Relaxed point defects in AgSiZnLiO4 (I-4)

Each is one defect in a periodic cell, named by the atoms that it adds and removes. Nearby atoms may have rearranged, and its site needn't be the most stable one. Unless it was free, the lattice is the bulk crystal's, which may come from another functional.

Ag in place of one Zn atom (Ag17Li16O64Si16Zn15, charge -1), relaxed in r2SCAN:
128
Lattice="0 -9.6962 -7.7845 -9.6962 0 -7.7845 9.6962 0 -7.7845" pbc="T T T"
Ag 0.04 -9.588 -23.198
Ag 0.006 -7.271 -21.396
O 1.13 -9.007 -20.311
O -0.901 -8.81 -18.49
O 3.857 -8.795 -18.518
O 0.901 -5.735 -18.489
Zn -2.398 -9.69 -17.548
Zn 7.258 -9.69 -17.501
Li -0.001 -7.272 -17.55
Li 0.015 -2.342 -17.436
O 6.25 -8.169 -16.698
O -3.307 -8.223 -16.573
O 1.508 -8.23 -16.557
O -1.506 -6.314 -16.556
O 3.309 -6.322 -16.572
O 1.529 -3.376 -16.561
Ag -4.822 -9.693 -15.589
Ag 4.878 -9.689 -15.603
Si -2.417 -7.267 -15.585
Si 2.417 -7.278 -15.585
Si 7.181 -7.329 -15.633
Ag 0.007 -4.839 -15.574
Ag 4.821 -4.848 -15.589
O 7.968 -8.396 -14.715
O -6.276 -8.164 -14.642
O -1.476 -8.178 -14.596
O 3.372 -8.186 -14.608
O -3.373 -6.359 -14.609
O 1.475 -6.367 -14.596
O 6.274 -6.379 -14.643
O -1.472 -3.329 -14.596
O 3.371 -3.334 -14.596
O 1.466 -1.521 -14.625
Zn -4.843 -7.263 -13.622
Zn 0 -7.273 -13.625
Zn 4.843 -7.282 -13.622
Li -7.253 -4.798 -13.597
Li -2.423 -4.847 -13.634
Li 2.425 -4.849 -13.617
Zn -4.847 -2.425 -13.618
Zn 0.011 -2.43 -13.627
Li -2.446 -0.05 -13.596
O -3.944 -8.744 -12.653
O 0.905 -8.749 -12.656
O -0.904 -5.796 -12.656
O 3.944 -5.799 -12.654
O -3.937 -3.902 -12.653
O 5.746 -3.883 -12.67
O 3.951 -0.964 -12.669
O 5.752 -8.739 -12.627
O -5.751 -5.806 -12.627
O 0.915 -3.899 -12.64
O -0.892 -1 -12.605
O 8.568 -5.538 -12.53
Ag 7.377 -7.31 -11.826
Ag -7.372 -7.234 -11.818
Si -0.006 -9.69 -11.667
Ag -2.43 -7.265 -11.676
Ag 2.431 -7.279 -11.677
Si 0.006 -4.855 -11.666
Si -4.844 -4.843 -11.667
Si 4.861 -4.847 -11.682
Ag -2.423 -2.452 -11.659
Si -4.852 -0.007 -11.667
Si 4.836 -0.001 -11.681
Si 9.64 -4.754 -11.614
Ag 7.28 -2.454 -11.643
Ag 2.418 -2.394 -11.642
Si 0.057 -0.095 -11.613
O -0.958 -8.778 -10.695
O 3.895 -8.8 -10.691
O 0.959 -5.766 -10.695
O 5.841 -5.751 -10.735
O -3.896 -5.746 -10.69
O -0.951 -3.965 -10.678
O -5.8 -3.932 -10.697
O 3.908 -3.935 -10.709
O -3.896 -0.917 -10.697
O 5.79 -0.914 -10.709
O 8.802 -3.823 -10.547
O 0.895 -1.026 -10.546
Li -4.926 -7.258 -9.811
Li 4.929 -7.287 -9.815
Zn -7.298 -4.855 -9.763
Zn 2.417 -9.67 -9.703
Li 0 -7.273 -9.699
Zn -2.417 -4.876 -9.702
Zn 2.441 -4.857 -9.717
Zn 7.28 -4.832 -9.747
Li -0.015 -2.507 -9.651
Li -4.848 -2.424 -9.733
Li 4.848 -2.424 -9.733
Zn 2.418 -0.018 -9.747
O 3.45 -6.378 -8.917
O 1.538 -8.174 -8.761
O -1.536 -6.371 -8.759
O -3.341 -3.378 -8.769
O 6.359 -3.364 -8.755
O -6.354 -1.47 -8.768
O -1.528 -1.472 -8.775
O 3.34 -1.485 -8.755
O 1.522 -3.417 -8.731
O 8.176 -1.432 -8.729
Si 2.517 -7.216 -7.851
Ag 4.818 -4.855 -7.82
Si -7.265 -2.428 -7.8
Si -2.431 -2.42 -7.8
Si 2.426 -2.438 -7.784
Si 7.271 -2.411 -7.783
Ag -0.007 -0.007 -7.79
Ag -0.041 -4.951 -7.631
O 1.73 -6.143 -6.939
O -1.468 -3.326 -6.838
O 3.388 -3.323 -6.794
O -3.373 -1.514 -6.814
O 1.472 -1.52 -6.813
O 6.308 -1.526 -6.795
Li -2.477 -4.827 -5.868
Li -7.221 -0.02 -5.868
Li 2.422 -0.002 -5.85
Zn -4.848 -2.424 -5.845
Zn -0.009 -2.419 -5.843
Li -2.427 0.001 -5.833
O -0.914 -0.949 -4.858
O 3.938 -0.947 -4.87
O 0.894 -3.849 -4.82
Ag 2.425 -2.396 -3.874
O 0.95 -0.884 -2.894
